Relaxed crystal structures

Ba3MnO4 (Fm-3m), relaxed in r2SCAN:
{"group": "Fm-3m", "cell": {"a": 10.682}, "sites": [["Ba", "24d", 0, 0.25, 0.25], ["Mn", "4a", 0, 0, 0], ["Mn", "4b", 0.5, 0.5, 0.5], ["O", "8c", 0.25, 0.25, 0.25], ["O", "24e", 0.1897, 0, 0]]}

BaYMn2O6 (Fm-3m), relaxed in r2SCAN:
{"group": "Fm-3m", "cell": {"a": 7.718}, "sites": [["Ba", "4a", 0, 0, 0], ["Y", "4b", 0.5, 0.5, 0.5], ["Mn", "8c", 0.25, 0.25, 0.25], ["O", "24d", 0, 0.25, 0.25]]}
